Relaxed surfaces of MgV2B6 (P63/mmc)

Miller indices refer to the conventional cell with roughly a = 5.2 Å, c = 6.3 Å. A slab's termination, or an adsorbate's site, needn't be the most stable one. Unless it was free, the lattice is the bulk crystal's, which may come from another functional.

A (11-22) slab (72 B, 12 Mg and 24 V atoms), relaxed in PBEsol:
108
Lattice="8.1116 0 0 0 8.9557 0 0 0 25.1935" pbc="T T F"
Mg 7.705 1.468 7.23
Mg 3.65 3.01 7.23
B 1.991 1.453 7.428
B 6.047 3.025 7.428
B 1.865 4.512 7.38
B 6.015 5.969 7.355
B 1.959 7.464 7.355
B 5.92 8.922 7.38
V 3.565 5.993 7.743
V 7.621 7.441 7.743
B 5.376 4.487 7.817
V 7.669 4.514 7.776
B 1.268 5.987 7.767
B 5.323 7.446 7.767
B 1.32 8.947 7.817
V 3.613 8.919 7.776
B 5.423 1.491 7.875
B 1.368 2.987 7.875
B 0.176 0.011 9.231
B 4.272 1.507 9.213
B 0.216 2.971 9.213
B 4.232 4.467 9.231
B 0.202 5.972 9.275
B 4.257 7.462 9.275
V 1.957 1.484 9.649
V 6.013 2.993 9.649
V 1.948 4.48 9.624
Mg 5.997 5.963 9.625
Mg 1.941 7.47 9.625
V 6.004 8.954 9.624
B 3.73 0.008 9.936
B 7.765 1.478 9.898
B 3.709 2.999 9.898
B 7.786 4.469 9.936
B 3.706 5.948 9.951
B 7.762 7.485 9.951
B 2.614 0.001 11.289
B 6.687 1.476 11.257
B 2.632 3.002 11.257
B 6.67 4.476 11.289
B 2.62 5.959 11.273
B 6.676 7.475 11.273
Mg 4.377 1.502 11.582
Mg 0.321 2.976 11.582
V 4.368 4.485 11.595
V 0.313 5.974 11.594
V 4.369 7.46 11.594
V 0.312 8.948 11.595
B 2.069 1.485 11.932
B 6.125 2.993 11.932
B 2.077 4.479 11.923
B 6.122 5.96 11.946
B 2.066 7.474 11.946
B 6.132 8.954 11.923
B 0.974 1.482 13.248
B 5.03 2.996 13.248
B 5.019 0.002 13.271
B 0.963 4.476 13.271
B 5.026 5.962 13.261
B 0.971 7.471 13.261
V 2.728 0.007 13.598
V 6.783 1.496 13.6
V 2.727 2.982 13.6
V 6.784 4.47 13.598
Mg 2.719 5.979 13.611
Mg 6.775 7.454 13.611
B 4.476 1.481 13.921
B 0.42 2.997 13.921
B 4.481 4.479 13.904
B 0.408 5.954 13.936
B 4.464 7.48 13.936
B 0.426 8.954 13.904
B 3.39 1.471 15.243
B 7.446 3.007 15.243
B 3.365 4.486 15.258
B 7.442 5.956 15.296
B 3.386 7.477 15.296
B 7.421 8.947 15.258
V 5.139 5.962 15.544
V 1.083 7.471 15.544
V 5.148 0.002 15.569
Mg 1.099 1.486 15.568
Mg 5.154 2.992 15.568
V 1.092 4.476 15.569
B 6.894 1.494 15.919
B 2.838 2.984 15.919
B 6.919 4.489 15.963
B 2.824 5.985 15.98
B 6.879 7.448 15.98
B 2.863 8.944 15.963
B 1.672 5.969 17.319
B 5.728 7.464 17.319
B 1.72 0.009 17.377
V 7.539 0.036 17.417
B 5.828 1.509 17.427
B 1.772 2.968 17.427
V 3.483 4.442 17.417
B 5.776 4.469 17.377
V 3.53 1.515 17.45
V 7.586 2.963 17.45
B 5.231 0.034 17.813
B 1.081 1.491 17.838
B 5.137 2.986 17.838
B 1.175 4.444 17.813
B 5.105 5.931 17.766
B 1.049 7.503 17.766
Mg 7.502 5.946 17.964
Mg 3.446 7.488 17.964

A (10-11) slab (72 B, 12 Mg and 24 V atoms), relaxed in PBEsol:
108
Lattice="8.1116 0 0 -3.2958 9.8018 0 0 0 25.4802" pbc="T T F"
Mg -2.11 7.482 7.34
Mg -0.459 2.568 7.428
B 0.393 7.493 7.453
B -0.095 8.979 7.455
B 5.899 1.105 7.934
B 5.361 2.648 7.943
B 4.222 6.031 7.932
B 3.716 7.582 7.924
V 3.631 1.209 8.381
V 1.971 6.13 8.379
B -0.281 6.212 8.36
B -1.409 9.586 8.369
B 1.35 1.378 8.514
B 0.259 4.617 8.506
V 5.999 4.731 8.828
V 4.345 9.659 8.83
B 4.218 3.247 8.984
B 3.673 4.863 8.976
B 2.589 8.148 9.008
B 2.043 9.774 9.014
V 1.921 3.374 9.424
V 0.33 8.295 9.522
B -1.457 6.797 9.628
B -1.997 8.405 9.632
B 0.185 1.897 9.678
B -0.356 3.502 9.673
V 4.354 6.919 10.049
V 6.005 2.019 10.067
B 4.272 0.533 10.325
B 3.726 2.162 10.316
B 2.628 5.43 10.312
B 2.079 7.058 10.321
Mg 1.953 0.643 10.616
Mg 0.295 5.569 10.61
B 7.757 0.802 10.905
B 6.664 4.048 10.9
B 6.111 5.713 10.877
B 5.026 8.942 10.882
Mg 4.373 4.199 11.178
Mg 2.732 9.101 11.198
B 2.607 2.704 11.537
B 2.064 4.322 11.535
B 0.973 7.607 11.553
B 0.426 9.229 11.554
V 0.315 2.833 11.838
V -1.332 7.735 11.845
B 6.684 1.344 12.136
B 6.137 2.969 12.129
B 5.038 6.246 12.116
B 4.493 7.868 12.124
V 2.726 6.368 12.446
V 4.371 1.474 12.454
B 2.065 1.615 12.741
B 0.975 4.862 12.739
B 0.42 6.511 12.739
B -0.676 9.768 12.741
V 0.314 0.109 13.035
V -1.331 5.004 13.026
B 4.468 5.133 13.344
B 6.114 0.232 13.364
B 5.014 3.509 13.352
B 3.363 8.411 13.356
V 2.725 3.644 13.642
V 1.076 8.544 13.635
B 0.976 2.155 13.946
B 0.433 3.773 13.943
B -0.682 7.05 13.926
B -1.228 8.672 13.928
Mg 6.779 2.278 14.302
Mg 5.123 7.178 14.282
B 5.04 0.765 14.603
B 4.487 2.429 14.58
B 3.395 5.675 14.575
B 2.83 7.338 14.598
Mg 2.745 0.908 14.87
Mg 1.087 5.834 14.865
B 0.412 1.047 15.168
B -0.686 4.315 15.164
B -1.232 5.944 15.155
B -2.335 9.221 15.159
V 5.147 4.458 15.413
V 3.502 9.36 15.431
B 3.396 2.975 15.807
B 2.855 4.58 15.802
B 1.741 7.874 15.848
B 1.201 9.482 15.853
V -0.586 7.984 15.958
V 1.119 3.103 16.056
B 7.479 1.614 16.504
B 6.934 3.231 16.496
B 5.813 6.505 16.466
B 5.267 8.132 16.472
V 5.152 1.746 16.652
V 3.511 6.62 16.65
B 2.781 1.86 16.974
B 1.69 5.099 16.966
V 1.069 0.347 17.101
B 3.32 0.265 17.121
V -0.591 5.268 17.099
B 1.153 6.693 17.111
B 6.93 0.446 17.548
B 5.79 3.829 17.537
B 5.252 5.372 17.546
B 4.14 8.697 17.556
B -0.161 7.3 18.025
B -0.649 8.786 18.027
Mg 3.498 3.909 18.052
Mg 1.854 8.797 18.14

A (0001) slab (24 B, 4 Mg and 8 V atoms), relaxed in PBEsol with the first 18 atoms held:
36
Lattice="5.1706 0 0 -2.5853 4.4778 0 0 0 25.4977" pbc="T T F"
V 0 0 10.405
V 2.585 1.493 10.405
Mg 0 2.985 10.405
B 1.711 0 11.968
B 3.459 0 11.968
B -0.856 1.482 11.968
B 0.856 1.482 11.968
B -1.73 2.996 11.968
B 1.73 2.996 11.968
V 0 0 13.53
Mg 2.585 1.493 13.53
V 0 2.985 13.53
B 1.711 0 15.093
B 3.459 0 15.093
B -0.856 1.482 15.093
B 0.856 1.482 15.093
B -1.73 2.996 15.093
B 1.73 2.996 15.093
Mg 2.585 1.493 6.892
V 0 0 7.487
V 0 2.985 7.511
B 1.721 0.013 8.827
B 3.449 0.013 8.827
B 0.872 1.484 8.827
B 4.299 1.484 8.827
B 1.736 2.981 8.827
B 3.435 2.981 8.827
V 0 0 16.627
V 2.585 1.493 16.699
Mg 0 2.985 16.689
B 1.716 0 18.176
B 3.455 0 18.176
B -0.858 1.486 18.176
B 0.858 1.486 18.176
B -1.727 2.992 18.176
B 1.727 2.992 18.176

A (30-34) slab (120 B, 20 Mg and 40 V atoms), relaxed in PBEsol:
180
Lattice="5.1706 0 0 0 25.9305 0 0 0 24.2893" pbc="T T F"
Mg 0 7.645 6.987
Mg 0 12.085 6.971
B 0.813 5.469 7.348
B 4.358 5.469 7.348
B 0.806 9.925 7.347
B 4.365 9.925 7.347
B 0.788 14.3 7.33
B 4.382 14.3 7.33
B 0.788 18.545 7.348
B 4.382 18.545 7.348
B 0.83 1.29 7.385
B 4.34 1.29 7.385
B 0.828 22.973 7.397
B 4.342 22.973 7.397
V 0 16.433 7.5
V 0 20.749 7.52
V 0 3.312 7.57
V 0 25.005 7.556
Mg 2.585 15.403 7.977
Mg 2.585 19.729 8.011
B 1.729 8.813 8.206
B 3.442 8.813 8.206
B 1.741 0.159 8.289
B 3.43 0.159 8.289
B 1.732 4.438 8.259
B 3.439 4.438 8.259
B 1.722 13.199 8.252
B 3.449 13.199 8.252
B 1.705 17.564 8.348
B 3.465 17.564 8.348
B 1.734 21.853 8.303
B 3.437 21.853 8.303
V 2.585 6.62 8.386
V 2.585 10.967 8.397
V 2.585 2.307 8.455
V 2.585 24 8.477
B 0.845 7.773 9.346
B 4.325 7.773 9.346
B 0.867 12.139 9.327
B 4.303 12.139 9.327
B 0.882 16.473 9.423
B 4.289 16.473 9.423
Mg 0 1.304 9.542
B 0.86 3.483 9.507
B 4.311 3.483 9.507
V 0 5.603 9.51
V 0 9.961 9.465
V 0 14.307 9.475
V 0 18.634 9.522
B 0.876 20.787 9.478
B 4.295 20.787 9.478
Mg 0 22.936 9.546
B 0.884 25.112 9.525
B 4.286 25.112 9.525
Mg 2.585 8.918 10.42
B 1.728 11.095 10.434
B 3.443 11.095 10.434
V 2.585 13.258 10.426
Mg 2.585 4.617 10.498
B 1.707 6.759 10.467
B 3.464 6.759 10.467
B 1.734 15.407 10.469
B 3.436 15.407 10.469
V 2.585 17.618 10.491
B 1.722 19.757 10.521
B 3.449 19.757 10.521
V 2.585 0.287 10.57
B 1.735 2.437 10.591
B 3.435 2.437 10.591
V 2.585 21.914 10.558
B 1.733 24.08 10.584
B 3.437 24.08 10.584
Mg 0 12.229 11.528
B 0.858 5.758 11.593
B 4.312 5.758 11.593
V 0 7.886 11.564
B 0.856 10.059 11.554
B 4.314 10.059 11.554
B 0.878 14.394 11.566
B 4.293 14.394 11.566
Mg 0 16.546 11.597
B 0.856 18.73 11.61
B 4.314 18.73 11.61
B 0.873 1.432 11.677
B 4.298 1.432 11.677
V 0 3.59 11.65
V 0 20.867 11.658
B 0.853 23.036 11.68
B 4.317 23.036 11.68
V 0 25.204 11.675
V 2.585 6.875 12.639
B 1.712 9.033 12.612
B 3.458 9.033 12.612
V 2.585 11.192 12.614
B 1.732 13.36 12.61
B 3.438 13.36 12.61
V 2.585 15.529 12.631
B 1.729 0.406 12.735
B 3.441 0.406 12.735
V 2.585 2.58 12.726
B 1.727 4.707 12.696
B 3.444 4.707 12.696
B 1.729 17.665 12.679
B 3.442 17.665 12.679
Mg 2.585 19.85 12.692
B 1.707 22.002 12.724
B 3.463 22.002 12.724
Mg 2.585 24.167 12.762
B 0.85 8.028 13.698
B 4.321 8.028 13.698
V 0 10.179 13.72
B 0.852 12.316 13.706
B 4.319 12.316 13.706
V 0 14.482 13.731
B 0.879 3.707 13.822
B 4.292 3.707 13.822
Mg 0 5.848 13.791
B 0.864 16.639 13.768
B 4.307 16.639 13.768
V 0 18.778 13.799
B 0.851 20.989 13.821
B 4.32 20.989 13.821
Mg 0 1.547 13.869
V 0 23.138 13.864
B 0.857 25.301 13.855
B 4.313 25.301 13.855
Mg 2.585 9.161 14.748
Mg 2.585 13.46 14.744
V 2.585 0.504 14.824
V 2.585 4.862 14.779
B 1.725 6.982 14.783
B 3.445 6.982 14.783
B 1.701 11.284 14.765
B 3.47 11.284 14.765
B 1.71 15.608 14.811
B 3.461 15.608 14.811
V 2.585 17.762 14.767
V 2.585 22.088 14.814
B 1.74 2.692 14.943
B 3.43 2.692 14.943
B 1.703 19.922 14.866
B 3.467 19.922 14.866
B 1.718 24.257 14.963
B 3.453 24.257 14.963
V 0 8.158 15.834
V 0 12.396 15.812
V 0 3.846 15.903
B 0.88 18.832 15.941
B 4.291 18.832 15.941
V 0 25.429 15.893
B 0.853 6.028 16.031
B 4.317 6.028 16.031
B 0.844 10.306 16.001
B 4.326 10.306 16.001
B 0.851 14.543 15.986
B 4.319 14.543 15.986
B 0.864 23.197 16.037
B 4.307 23.197 16.037
B 0.856 1.653 16.083
B 4.314 1.653 16.083
Mg 0 16.667 16.278
Mg 0 20.993 16.312
V 2.585 7.153 16.72
V 2.585 11.391 16.734
V 2.585 15.647 16.769
V 2.585 19.963 16.789
B 1.78 0.541 16.942
B 3.391 0.541 16.942
B 1.773 4.996 16.941
B 3.398 4.996 16.941
B 1.755 9.176 16.904
B 3.415 9.176 16.904
B 1.757 13.423 16.892
B 3.414 13.423 16.892
B 1.797 17.851 16.941
B 3.374 17.851 16.941
B 1.797 22.096 16.959
B 3.374 22.096 16.959
Mg 2.585 2.82 17.302
Mg 2.585 24.311 17.318
